Relaxed structures from a DFT study of an adlayer of TiCp on Al-terminated Al3Ti(110)

They can include metastable forms and reference structures, such as a clean host or a free molecule. Learned potentials proposed many of the starting structures, and made any amorphous part.

A slab (Al88C25H25Ti29, net moment 2.4 μB), relaxed in rev-vdW-DF2 with the first 64 atoms held:
167
Lattice="13.8447 0 0 -3.1364 13.4847 0 0 0 27.5" pbc="T T F"
Al 2.4 0.843 6
Al 9.322 0.843 6
Al 0.277 2.528 6
Al 7.2 2.528 6
Al 5.077 4.214 6
Al 11.999 4.214 6
Al 2.954 5.9 6
Al 9.877 5.9 6
Al 0.832 7.585 6
Al 7.754 7.585 6
Al -1.291 9.271 6
Al 5.631 9.271 6
Al 3.509 10.956 6
Al 10.431 10.956 6
Al 1.386 12.642 6
Al 8.309 12.642 6
Al 0 0 7.355
Ti 6.922 0 7.355
Al 4.8 1.686 7.355
Ti 11.722 1.686 7.355
Ti 2.677 3.371 7.355
Al 9.599 3.371 7.355
Al 0.554 5.057 7.355
Ti 7.477 5.057 7.355
Ti -1.568 6.742 7.355
Al 5.354 6.742 7.355
Ti 3.232 8.428 7.355
Al 10.154 8.428 7.355
Al 1.109 10.114 7.355
Ti 8.031 10.114 7.355
Ti -1.014 11.799 7.355
Al 5.909 11.799 7.355
Al 2.4 0.843 8.71
Al 9.322 0.843 8.71
Al 0.277 2.528 8.71
Al 7.2 2.528 8.71
Al 5.077 4.214 8.71
Al 11.999 4.214 8.71
Al 2.954 5.9 8.71
Al 9.877 5.9 8.71
Al 0.832 7.585 8.71
Al 7.754 7.585 8.71
Al -1.291 9.271 8.71
Al 5.631 9.271 8.71
Al 3.509 10.956 8.71
Al 10.431 10.956 8.71
Al 1.386 12.642 8.71
Al 8.309 12.642 8.71
Ti 0 0 10.066
Al 6.922 0 10.066
Ti 4.8 1.686 10.066
Al 11.722 1.686 10.066
Al 2.677 3.371 10.066
Ti 9.599 3.371 10.066
Ti 0.554 5.057 10.066
Al 7.477 5.057 10.066
Al -1.568 6.742 10.066
Ti 5.354 6.742 10.066
Al 3.232 8.428 10.066
Ti 10.154 8.428 10.066
Ti 1.109 10.114 10.066
Al 8.031 10.114 10.066
Al -1.014 11.799 10.066
Ti 5.909 11.799 10.066
Al 2.4 0.845 11.446
Al 9.328 0.845 11.387
Al 5.076 4.215 11.441
Al 11.976 4.2 11.415
Al 9.873 5.895 11.398
Al 0.84 7.612 11.423
Al 7.771 7.591 11.408
Al -1.288 9.274 11.398
Al 5.642 9.277 11.382
Al 10.429 10.939 11.405
Al 3.51 10.951 11.385
Al 8.305 12.631 11.384
Al 0.275 2.531 11.462
Al 7.218 2.541 11.485
Al 2.952 5.902 11.462
Al 1.379 12.62 11.486
Al 0.01 0.008 12.726
Al 0.564 5.052 12.737
Al 5.352 6.736 12.732
Ti 8.037 10.112 12.721
Ti 3.793 13.481 12.729
Al 4.783 1.691 12.791
Ti 11.719 1.652 12.796
Ti 2.664 3.382 12.816
Ti 7.473 5.074 12.804
Ti -1.553 6.728 12.809
Ti 3.267 8.439 12.8
Ti -1.032 11.798 12.802
Al 5.926 11.795 12.936
Al 9.588 3.369 13.001
Al 10.153 8.427 12.986
Al 1.112 10.125 13.006
Al 9.353 0.861 14.037
Al 9.878 5.892 14.028
Al -1.278 9.27 14.027
Al 5.669 9.26 14.013
Al 3.503 10.932 14.03
Al 8.346 12.621 14.018
Al 5.105 4.231 14.148
Al 12.025 4.214 14.073
Al 0.835 7.555 14.088
Al 7.742 7.58 14.063
Al 10.432 10.958 14.056
Al 2.388 0.811 14.166
Al 0.247 2.507 14.211
Al 2.962 5.923 14.211
Al 7.179 2.496 14.252
Al 1.415 12.668 14.256
Ti 0.431 5.139 15.383
Ti 5.404 6.935 15.392
Ti 10.597 13.357 15.379
Ti 4.88 1.619 15.522
Ti 3.984 13.34 15.453
H 6.467 11.553 15.885
H 2.171 2.61 16.452
C 5.722 12.057 16.501
H 4.178 4.369 16.592
H 4.136 10.491 16.713
H -1.379 7.183 16.827
H 9.788 0.571 16.919
C 3.148 2.416 16.887
C 4.222 3.346 16.947
C 4.476 11.505 16.899
H 11.713 4.605 17.044
H 7.987 7.333 17.042
H 6.319 9.451 17.03
H 10.38 10.684 16.964
C 5.805 13.379 17.013
C -0.731 6.352 17.093
C 10.395 11.761 17.116
H 8.221 12.29 17.099
C -1.12 4.987 17.162
C 6.908 7.296 17.171
C 6.026 8.415 17.169
C 9.253 12.611 17.186
C 0.657 6.434 17.375
H 1.252 7.344 17.399
H -1.28 12.177 17.395
C -2.302 12.55 17.393
C 12.84 0.436 17.503
C 3.586 1.212 17.497
C 0.035 4.22 17.497
C 6.142 6.135 17.469
C 4.722 7.939 17.463
H 3.813 8.535 17.52
H 3.022 0.296 17.61
C 0.407 0.397 17.637
H 12.214 1.319 17.615
C 5.319 2.712 17.593
C 1.131 5.117 17.625
H 6.535 5.129 17.556
C 7.744 0.16 17.726
H 0.059 3.148 17.662
C 4.79 6.539 17.656
C 3.786 12.485 17.658
H 6.292 3.147 17.802
H 1.044 1.235 17.9
C 4.911 1.404 17.942
H 2.147 4.832 17.881
H 3.959 5.903 17.938
H 2.812 12.333 18.111
H 7.529 1.087 18.247
H 5.479 0.693 18.521

A slab (Al88C25H25Ti29, net moment 1.3 μB), relaxed in rev-vdW-DF2 with the first 64 atoms held:
167
Lattice="13.8447 0 0 -3.1364 13.4847 0 0 0 27.5" pbc="T T F"
Al 2.4 0.843 6
Al 9.322 0.843 6
Al 0.277 2.528 6
Al 7.2 2.528 6
Al 5.077 4.214 6
Al 11.999 4.214 6
Al 2.954 5.9 6
Al 9.877 5.9 6
Al 0.832 7.585 6
Al 7.754 7.585 6
Al -1.291 9.271 6
Al 5.631 9.271 6
Al 3.509 10.956 6
Al 10.431 10.956 6
Al 1.386 12.642 6
Al 8.309 12.642 6
Al 0 0 7.355
Ti 6.922 0 7.355
Al 4.8 1.686 7.355
Ti 11.722 1.686 7.355
Ti 2.677 3.371 7.355
Al 9.599 3.371 7.355
Al 0.554 5.057 7.355
Ti 7.477 5.057 7.355
Ti -1.568 6.742 7.355
Al 5.354 6.742 7.355
Ti 3.232 8.428 7.355
Al 10.154 8.428 7.355
Al 1.109 10.114 7.355
Ti 8.031 10.114 7.355
Ti -1.014 11.799 7.355
Al 5.909 11.799 7.355
Al 2.4 0.843 8.71
Al 9.322 0.843 8.71
Al 0.277 2.528 8.71
Al 7.2 2.528 8.71
Al 5.077 4.214 8.71
Al 11.999 4.214 8.71
Al 2.954 5.9 8.71
Al 9.877 5.9 8.71
Al 0.832 7.585 8.71
Al 7.754 7.585 8.71
Al -1.291 9.271 8.71
Al 5.631 9.271 8.71
Al 3.509 10.956 8.71
Al 10.431 10.956 8.71
Al 1.386 12.642 8.71
Al 8.309 12.642 8.71
Ti 0 0 10.066
Al 6.922 0 10.066
Ti 4.8 1.686 10.066
Al 11.722 1.686 10.066
Al 2.677 3.371 10.066
Ti 9.599 3.371 10.066
Ti 0.554 5.057 10.066
Al 7.477 5.057 10.066
Al -1.568 6.742 10.066
Ti 5.354 6.742 10.066
Al 3.232 8.428 10.066
Ti 10.154 8.428 10.066
Ti 1.109 10.114 10.066
Al 8.031 10.114 10.066
Al -1.014 11.799 10.066
Ti 5.909 11.799 10.066
Al 9.329 0.841 11.43
Al 2.415 0.863 11.432
Al 7.205 2.532 11.432
Al 11.988 4.196 11.395
Al 2.956 5.905 11.45
Al 9.88 5.888 11.378
Al 0.84 7.61 11.42
Al -1.291 9.27 11.405
Al 5.643 9.283 11.369
Al 10.424 10.937 11.41
Al 3.498 10.954 11.384
Al 1.379 12.644 11.386
Al 8.3 12.625 11.416
Al 0.277 2.525 11.463
Al 5.066 4.2 11.493
Al 7.772 7.59 11.462
Al 0.004 0.004 12.715
Ti 6.907 0.007 12.692
Ti 7.491 5.044 12.744
Al 0.568 5.052 12.716
Ti 8.032 10.104 12.741
Ti 11.72 1.649 12.806
Ti 2.668 3.392 12.815
Ti -1.553 6.713 12.809
Al 5.343 6.723 12.767
Ti 3.253 8.447 12.764
Ti -1.022 11.815 12.815
Al 4.79 1.735 13.034
Al 9.607 3.342 12.965
Al 10.157 8.434 12.983
Al 1.092 10.087 12.973
Al 5.925 11.805 12.997
Al 12.048 4.198 14.03
Al 9.917 5.913 14.008
Al 5.663 9.224 13.996
Al -1.287 9.259 14.041
Al 3.489 10.91 14.025
Al 1.359 12.628 14.03
Al 2.341 0.83 14.117
Al 9.33 0.826 14.146
Al 0.836 7.565 14.092
Al 10.43 10.95 14.067
Al 8.354 12.625 14.095
Al 0.27 2.518 14.205
Al 7.202 2.516 14.155
Al 2.955 5.923 14.186
Al 7.774 7.594 14.202
Al 5.123 4.318 14.321
Ti 0.428 5.145 15.348
Ti 3.733 13.349 15.321
Ti 10.718 13.348 15.366
Ti 7.697 5.077 15.492
Ti 5.456 6.899 15.501
H 10.31 3.47 16.007
H 3.069 8.637 16.349
H 5.427 9.972 16.293
C 9.565 4.018 16.583
C 5.265 8.963 16.675
H 10.417 6.089 16.765
C 4.005 8.303 16.792
H 1.037 13.474 16.843
C 9.602 5.392 16.95
H 8.073 2.428 16.968
H 10.255 10.754 17.023
H 2.297 11.083 16.992
C 2.098 13.319 17.032
C 8.369 3.459 17.09
C 2.759 12.059 17.126
C 10.464 11.813 17.158
H -1.146 11.875 17.213
C 6.185 0.855 17.324
H 0.715 2.849 17.293
C 0.545 3.918 17.322
H 12.151 4.091 17.346
C -0.72 4.573 17.334
C -2.096 12.398 17.303
H 8.413 12.72 17.289
C 9.492 12.848 17.302
H 5.968 1.919 17.377
H 2.625 4.706 17.354
C 1.558 4.91 17.372
C -0.479 5.971 17.395
C 0.922 6.186 17.418
H -1.233 6.754 17.388
C 6.239 8.182 17.36
C 0.875 0.301 17.537
C 13.323 0.583 17.534
C 4.21 7.123 17.542
H 1.407 7.156 17.473
H 7.286 8.45 17.471
C 4.11 12.303 17.474
C 7.433 0.216 17.603
H 4.874 11.546 17.632
H 1.681 1.013 17.703
H 12.858 1.552 17.698
C 8.422 5.674 17.688
C 7.657 4.478 17.777
H 3.457 6.403 17.829
H 8.358 0.694 17.913
C 5.581 7.047 17.893
H 8.187 6.63 18.142
H 6.712 4.342 18.295
H 6.019 6.276 18.515

A slab (Al88C30H30Ti30, net moment 4.3 μB), relaxed in rev-vdW-DF2 with the first 64 atoms held:
178
Lattice="13.8447 0 0 -3.1364 13.4847 0 0 0 27.5" pbc="T T F"
Al 2.4 0.843 6
Al 9.322 0.843 6
Al 0.277 2.528 6
Al 7.2 2.528 6
Al 5.077 4.214 6
Al 11.999 4.214 6
Al 2.954 5.9 6
Al 9.877 5.9 6
Al 0.832 7.585 6
Al 7.754 7.585 6
Al -1.291 9.271 6
Al 5.631 9.271 6
Al 3.509 10.956 6
Al 10.431 10.956 6
Al 1.386 12.642 6
Al 8.309 12.642 6
Al 0 0 7.355
Ti 6.922 0 7.355
Al 4.8 1.686 7.355
Ti 11.722 1.686 7.355
Ti 2.677 3.371 7.355
Al 9.599 3.371 7.355
Al 0.554 5.057 7.355
Ti 7.477 5.057 7.355
Ti -1.568 6.742 7.355
Al 5.354 6.742 7.355
Ti 3.232 8.428 7.355
Al 10.154 8.428 7.355
Al 1.109 10.114 7.355
Ti 8.031 10.114 7.355
Ti -1.014 11.799 7.355
Al 5.909 11.799 7.355
Al 2.4 0.843 8.71
Al 9.322 0.843 8.71
Al 0.277 2.528 8.71
Al 7.2 2.528 8.71
Al 5.077 4.214 8.71
Al 11.999 4.214 8.71
Al 2.954 5.9 8.71
Al 9.877 5.9 8.71
Al 0.832 7.585 8.71
Al 7.754 7.585 8.71
Al -1.291 9.271 8.71
Al 5.631 9.271 8.71
Al 3.509 10.956 8.71
Al 10.431 10.956 8.71
Al 1.386 12.642 8.71
Al 8.309 12.642 8.71
Ti 0 0 10.066
Al 6.922 0 10.066
Ti 4.8 1.686 10.066
Al 11.722 1.686 10.066
Al 2.677 3.371 10.066
Ti 9.599 3.371 10.066
Ti 0.554 5.057 10.066
Al 7.477 5.057 10.066
Al -1.568 6.742 10.066
Ti 5.354 6.742 10.066
Al 3.232 8.428 10.066
Ti 10.154 8.428 10.066
Ti 1.109 10.114 10.066
Al 8.031 10.114 10.066
Al -1.014 11.799 10.066
Ti 5.909 11.799 10.066
Al 9.319 0.84 11.389
Al 0.285 2.54 11.402
Al 12.003 4.211 11.374
Al 2.946 5.889 11.407
Al 9.882 5.901 11.368
Al 0.836 7.582 11.378
Al -1.291 9.264 11.367
Al 5.644 9.282 11.386
Al 3.51 10.957 11.392
Al 8.298 12.626 11.383
Al 2.395 0.84 11.478
Al 7.208 2.532 11.486
Al 5.078 4.217 11.479
Al 7.78 7.599 11.458
Al 10.422 10.927 11.456
Al 1.383 12.63 11.485
Al 5.382 6.769 12.737
Al 10.684 13.449 12.734
Ti 6.917 0 12.754
Al 4.792 1.687 12.837
Ti 11.717 1.668 12.781
Ti 2.699 3.352 12.795
Ti 7.502 5.067 12.754
Ti -1.552 6.729 12.761
Ti 3.247 8.433 12.785
Ti 8.031 10.113 12.756
Ti -1.022 11.77 12.752
Al 9.59 3.347 12.98
Al 0.598 5.024 12.978
Al 10.143 8.435 12.998
Al 1.128 10.124 12.981
Al 5.915 11.787 12.95
Al 9.325 0.823 14.03
Al 0.281 2.438 14.046
Al 12.056 4.2 13.976
Al 9.941 5.905 13.997
Al 0.858 7.534 13.985
Al -1.283 9.208 13.997
Al 5.652 9.242 14.029
Al 3.524 10.948 14.037
Al 8.334 12.627 14.022
Al 3.045 5.912 14.056
Al 7.743 7.601 14.221
Al 10.403 10.966 14.217
Al 2.37 0.756 14.264
Al 7.183 2.485 14.291
Al 5.154 4.253 14.269
Al 1.415 12.657 14.29
Ti 7.72 5.092 15.512
Ti 5.398 6.822 15.469
Ti -1.018 11.561 15.511
Ti 3.908 13.377 15.529
Ti 10.623 13.436 15.465
Ti 4.804 1.665 15.606
H 11.309 1.636 16.121
H 10.212 3.354 16.074
H 1.215 9.52 16.139
H 6.278 11.57 16.059
H 3.202 8.803 16.203
H 10.732 6.002 16.324
H -1.259 8.423 16.318
H 1.933 2.338 16.469
H 3.679 4.358 16.543
C 9.609 4.076 16.618
C 12.07 1.114 16.693
C 9.831 5.485 16.658
C 3.903 8.178 16.748
C -0.967 9.417 16.658
C 0.359 9.948 16.657
C 5.55 12.114 16.662
C 2.924 2.297 16.903
C 3.849 3.366 16.942
H 9.667 0.624 17.022
H -0.233 2.704 16.975
H 2.723 6.303 17.024
H 5.719 9.482 17.016
H 3.892 10.622 16.955
H 8.081 12.537 16.98
C 13.312 1.664 17.09
C 3.666 6.835 17.13
C 5.228 8.521 17.128
C 4.286 11.621 17.087
C 8.9 13.237 17.094
C 5.673 13.455 17.124
C 8.451 3.796 17.371
C 8.796 6.069 17.439
C -1.791 10.297 17.414
C 0.35 11.14 17.408
H 8.012 2.813 17.493
C 3.511 1.188 17.568
C 5.008 2.919 17.632
H 11 10.137 17.619
H 1.201 11.793 17.552
H 3.066 0.209 17.682
C 0.206 0.641 17.744
H 8.721 7.126 17.675
C 5.807 7.389 17.749
C 10.123 12.948 17.745
C 7.626 0.299 17.824
H 5.903 3.499 17.818
C 4.847 6.344 17.75
C 3.636 12.652 17.803
C 7.943 5.026 17.878
C -0.976 11.361 17.878
C 4.784 1.583 18.033
H 1.167 0.776 18.225
H 4.953 5.37 18.211
H 6.786 7.366 18.208
H 10.363 12.008 18.224
H 2.687 12.555 18.316
H 7.443 1.227 18.352
H 7.085 5.139 18.533
H -1.293 12.171 18.525
H 5.439 0.99 18.651

A slab (Al88C30H30Ti30, net moment 0.9 μB), relaxed in rev-vdW-DF2 with the first 64 atoms held:
178
Lattice="13.8447 0 0 -3.1364 13.4847 0 0 0 27.5" pbc="T T F"
Al 2.4 0.843 6
Al 9.322 0.843 6
Al 0.277 2.528 6
Al 7.2 2.528 6
Al 5.077 4.214 6
Al 11.999 4.214 6
Al 2.954 5.9 6
Al 9.877 5.9 6
Al 0.832 7.585 6
Al 7.754 7.585 6
Al -1.291 9.271 6
Al 5.631 9.271 6
Al 3.509 10.956 6
Al 10.431 10.956 6
Al 1.386 12.642 6
Al 8.309 12.642 6
Al 0 0 7.355
Ti 6.922 0 7.355
Al 4.8 1.686 7.355
Ti 11.722 1.686 7.355
Ti 2.677 3.371 7.355
Al 9.599 3.371 7.355
Al 0.554 5.057 7.355
Ti 7.477 5.057 7.355
Ti -1.568 6.742 7.355
Al 5.354 6.742 7.355
Ti 3.232 8.428 7.355
Al 10.154 8.428 7.355
Al 1.109 10.114 7.355
Ti 8.031 10.114 7.355
Ti -1.014 11.799 7.355
Al 5.909 11.799 7.355
Al 2.4 0.843 8.71
Al 9.322 0.843 8.71
Al 0.277 2.528 8.71
Al 7.2 2.528 8.71
Al 5.077 4.214 8.71
Al 11.999 4.214 8.71
Al 2.954 5.9 8.71
Al 9.877 5.9 8.71
Al 0.832 7.585 8.71
Al 7.754 7.585 8.71
Al -1.291 9.271 8.71
Al 5.631 9.271 8.71
Al 3.509 10.956 8.71
Al 10.431 10.956 8.71
Al 1.386 12.642 8.71
Al 8.309 12.642 8.71
Ti 0 0 10.066
Al 6.922 0 10.066
Ti 4.8 1.686 10.066
Al 11.722 1.686 10.066
Al 2.677 3.371 10.066
Ti 9.599 3.371 10.066
Ti 0.554 5.057 10.066
Al 7.477 5.057 10.066
Al -1.568 6.742 10.066
Ti 5.354 6.742 10.066
Al 3.232 8.428 10.066
Ti 10.154 8.428 10.066
Ti 1.109 10.114 10.066
Al 8.031 10.114 10.066
Al -1.014 11.799 10.066
Ti 5.909 11.799 10.066
Al 9.323 0.846 11.38
Al 0.274 2.534 11.442
Al 5.078 4.208 11.441
Al 11.974 4.205 11.439
Al 9.877 5.903 11.4
Al 0.844 7.596 11.384
Al 7.776 7.593 11.4
Al -1.284 9.271 11.356
Al 5.647 9.276 11.387
Al 3.519 10.951 11.386
Al 8.3 12.631 11.379
Al 2.394 0.846 11.471
Al 7.214 2.534 11.495
Al 2.958 5.898 11.462
Al 10.428 10.935 11.454
Al 1.385 12.627 11.46
Al 0.572 5.045 12.746
Al 5.363 6.735 12.729
Ti 8.045 10.114 12.735
Ti -1.013 11.783 12.739
Ti 3.776 13.467 12.738
Al 10.699 13.48 12.745
Al 4.768 1.675 12.814
Ti 11.713 1.661 12.782
Ti 2.67 3.373 12.82
Ti 7.48 5.072 12.811
Ti -1.53 6.743 12.803
Ti 3.273 8.437 12.787
Al 1.133 10.11 12.945
Al 5.922 11.782 12.944
Al 9.596 3.369 13.027
Al 10.169 8.44 13.004
Al 9.329 0.839 14.015
Al 9.906 5.889 14.032
Al 0.881 7.534 14.011
Al 7.774 7.583 14.045
Al 5.675 9.24 14.025
Al -1.269 9.27 13.974
Al 3.525 10.916 14.036
Al 8.351 12.628 14.011
Al 5.122 4.222 14.146
Al 12.053 4.233 14.121
Al 0.277 2.526 14.152
Al 3.005 5.928 14.204
Al 10.431 10.967 14.197
Al 1.422 12.652 14.235
Al 2.372 0.782 14.262
Al 7.171 2.48 14.262
Ti 0.498 5.199 15.424
Ti 5.514 6.876 15.392
Ti -0.945 11.662 15.494
Ti 3.949 13.333 15.476
Ti 10.635 13.38 15.461
Ti 4.854 1.602 15.57
H 1.411 9.773 15.986
H 6.299 11.446 15.954
H -1.014 8.539 16.138
H 11.356 1.561 16.243
H 3.767 4.32 16.406
H 2.075 2.256 16.544
C -0.769 9.533 16.51
C 0.536 10.121 16.535
C 5.612 12.034 16.564
H 9.799 0.523 16.775
C 12.122 0.994 16.766
H 8.11 7.823 16.846
C 3.084 2.27 16.94
H -0.141 2.531 16.946
C 3.99 3.358 16.854
C 5.794 13.39 16.949
H 12.222 6.773 17.023
C 7.082 7.53 17.048
H 6.003 9.489 17.023
H 3.942 10.596 16.998
C 13.387 1.514 17.121
H 0.904 7.803 17.078
C 5.965 8.412 17.142
C 4.362 11.596 17.079
H 8.128 12.415 17.055
C 8.956 13.11 17.146
C -0.699 6.236 17.225
C 0.62 6.766 17.206
C -1.619 10.305 17.349
H 7.257 5.334 17.396
C 6.635 6.226 17.39
C 0.478 11.246 17.381
C 5.199 2.978 17.5
C -0.618 4.856 17.526
C 1.519 5.706 17.494
C 4.836 7.646 17.539
H 6.096 3.58 17.603
H 12.383 4.179 17.632
H 2.593 5.801 17.595
H 11.187 10.069 17.562
H 1.301 11.926 17.562
C 7.8 0.31 17.695
C 0.3 0.479 17.728
C 3.727 1.227 17.654
C 0.756 4.529 17.7
C 5.253 6.3 17.7
H 3.827 8.024 17.699
C 10.2 12.796 17.741
C 3.779 12.686 17.777
H 3.303 0.258 17.886
C -0.847 11.367 17.878
C 5.019 1.672 18.009
H 1.163 3.573 18.009
H 4.636 5.475 18.038
H 7.675 1.292 18.138
H 1.282 0.6 18.168
H 10.441 11.843 18.193
H 2.853 12.644 18.338
H 5.721 1.136 18.63
H -1.193 12.116 18.584

A slab (Al88C30H30Ti30, net moment 4.5 μB), relaxed in rev-vdW-DF2 with the first 64 atoms held:
178
Lattice="13.8447 0 0 -3.1364 13.4847 0 0 0 27.5" pbc="T T F"
Al 2.4 0.843 6
Al 9.322 0.843 6
Al 0.277 2.528 6
Al 7.2 2.528 6
Al 5.077 4.214 6
Al 11.999 4.214 6
Al 2.954 5.9 6
Al 9.877 5.9 6
Al 0.832 7.585 6
Al 7.754 7.585 6
Al -1.291 9.271 6
Al 5.631 9.271 6
Al 3.509 10.956 6
Al 10.431 10.956 6
Al 1.386 12.642 6
Al 8.309 12.642 6
Al 0 0 7.355
Ti 6.922 0 7.355
Al 4.8 1.686 7.355
Ti 11.722 1.686 7.355
Ti 2.677 3.371 7.355
Al 9.599 3.371 7.355
Al 0.554 5.057 7.355
Ti 7.477 5.057 7.355
Ti -1.568 6.742 7.355
Al 5.354 6.742 7.355
Ti 3.232 8.428 7.355
Al 10.154 8.428 7.355
Al 1.109 10.114 7.355
Ti 8.031 10.114 7.355
Ti -1.014 11.799 7.355
Al 5.909 11.799 7.355
Al 2.4 0.843 8.71
Al 9.322 0.843 8.71
Al 0.277 2.528 8.71
Al 7.2 2.528 8.71
Al 5.077 4.214 8.71
Al 11.999 4.214 8.71
Al 2.954 5.9 8.71
Al 9.877 5.9 8.71
Al 0.832 7.585 8.71
Al 7.754 7.585 8.71
Al -1.291 9.271 8.71
Al 5.631 9.271 8.71
Al 3.509 10.956 8.71
Al 10.431 10.956 8.71
Al 1.386 12.642 8.71
Al 8.309 12.642 8.71
Ti 0 0 10.066
Al 6.922 0 10.066
Ti 4.8 1.686 10.066
Al 11.722 1.686 10.066
Al 2.677 3.371 10.066
Ti 9.599 3.371 10.066
Ti 0.554 5.057 10.066
Al 7.477 5.057 10.066
Al -1.568 6.742 10.066
Ti 5.354 6.742 10.066
Al 3.232 8.428 10.066
Ti 10.154 8.428 10.066
Ti 1.109 10.114 10.066
Al 8.031 10.114 10.066
Al -1.014 11.799 10.066
Ti 5.909 11.799 10.066
Al 9.321 0.847 11.38
Al 0.273 2.537 11.44
Al 5.076 4.208 11.441
Al 11.973 4.206 11.439
Al 9.876 5.904 11.4
Al 0.843 7.598 11.385
Al 7.775 7.593 11.398
Al -1.285 9.273 11.357
Al 5.645 9.277 11.388
Al 3.518 10.952 11.386
Al 8.298 12.632 11.376
Al 2.392 0.847 11.47
Al 7.212 2.535 11.497
Al 2.957 5.899 11.463
Al 10.426 10.936 11.454
Al 1.383 12.628 11.462
Al 0.57 5.049 12.746
Al 5.36 6.736 12.731
Ti 8.041 10.116 12.735
Ti -1.017 11.786 12.739
Ti 3.772 13.467 12.739
Al 10.695 13.483 12.743
Al 4.764 1.675 12.814
Ti 11.709 1.664 12.781
Ti 2.667 3.376 12.818
Ti 7.477 5.073 12.81
Ti -1.533 6.746 12.804
Ti 3.27 8.439 12.789
Al 1.13 10.113 12.947
Al 5.918 11.782 12.943
Al 9.591 3.369 13.027
Al 10.166 8.444 13.006
Al 9.321 0.839 14.017
Al 9.901 5.89 14.03
Al 0.878 7.54 14.014
Al 7.77 7.585 14.04
Al 5.671 9.244 14.028
Al -1.274 9.277 13.977
Al 3.52 10.918 14.036
Al 8.343 12.63 14.007
Al 0.271 2.533 14.147
Al 5.118 4.222 14.146
Al 12.048 4.239 14.12
Al 3 5.928 14.205
Al 10.422 10.975 14.197
Al 1.413 12.652 14.241
Al 2.365 0.79 14.26
Al 7.165 2.478 14.267
Ti 0.491 5.208 15.423
Ti 5.517 6.879 15.395
Ti -0.967 11.677 15.495
Ti 3.94 13.332 15.482
Ti 10.621 13.397 15.457
Ti 4.842 1.601 15.568
H 1.393 9.814 16.027
H 6.321 11.487 15.954
H -1.021 8.557 16.145
H 11.319 1.574 16.194
H 3.851 4.348 16.431
H 2.072 2.355 16.497
C -0.792 9.553 16.521
C 0.507 10.154 16.563
C 5.617 12.048 16.569
C 12.083 1.016 16.73
H 9.753 0.56 16.836
H 8.165 7.748 16.807
C 3.072 2.32 16.914
H -0.192 2.563 16.928
C 4.026 3.37 16.864
H 12.227 6.808 17.016
C 7.132 7.482 17.022
H 6.104 9.47 17.032
H 3.981 10.56 16.953
H 8.098 12.433 17.018
C 5.763 13.4 16.985
C 13.339 1.545 17.102
H 0.918 7.818 17.063
C 6.042 8.394 17.148
C 4.371 11.57 17.058
C 8.919 13.133 17.117
C -0.698 6.265 17.22
C 0.625 6.784 17.197
C -1.664 10.32 17.344
H 7.254 5.277 17.352
C 6.657 6.186 17.364
C 0.424 11.281 17.405
C 5.204 2.928 17.528
C -0.629 4.887 17.528
C 1.515 5.717 17.49
H 11.141 10.078 17.54
C 3.656 1.24 17.623
H 12.365 4.218 17.638
H 2.592 5.803 17.588
C 4.902 7.655 17.564
H 1.233 11.974 17.594
C 7.749 0.276 17.723
C 0.249 0.517 17.726
H 6.121 3.493 17.663
C 0.742 4.547 17.703
C 5.285 6.297 17.708
H 3.907 8.058 17.748
C 10.156 12.83 17.733
H 3.188 0.285 17.823
C 3.754 12.63 17.771
C -0.91 11.391 17.881
C 4.959 1.621 18.009
H 1.139 3.588 18.015
H 4.653 5.488 18.057
H 1.223 0.648 18.18
H 7.595 1.244 18.188
H 10.395 11.879 18.191
H 2.826 12.553 18.324
H 5.625 1.042 18.631
H -1.272 12.139 18.579
